Relaxed crystal structures

Sr2NiMoO6 (I4/m), relaxed in r2SCAN+U:
{"group": "I4/m", "cell": {"a": 5.541, "c": 7.947}, "sites": [["Sr", "4d", 0, 0.5, 0.25], ["Ni", "2a", 0, 0, 0], ["Mo", "2b", 0, 0, 0.5], ["O", "4e", 0, 0, 0.2589], ["O", "8h", 0.2229, 0.2948, 0]]}

Ba2NpMoO6 (I4/m), relaxed in r2SCAN+U:
{"group": "I4/m", "cell": {"a": 5.953, "c": 8.603}, "sites": [["Ba", "4d", 0, 0.5, 0.25], ["Np", "2a", 0, 0, 0], ["Mo", "2b", 0, 0, 0.5], ["O", "4e", 0, 0, 0.2539], ["O", "8h", 0.2215, 0.2783, 0]]}
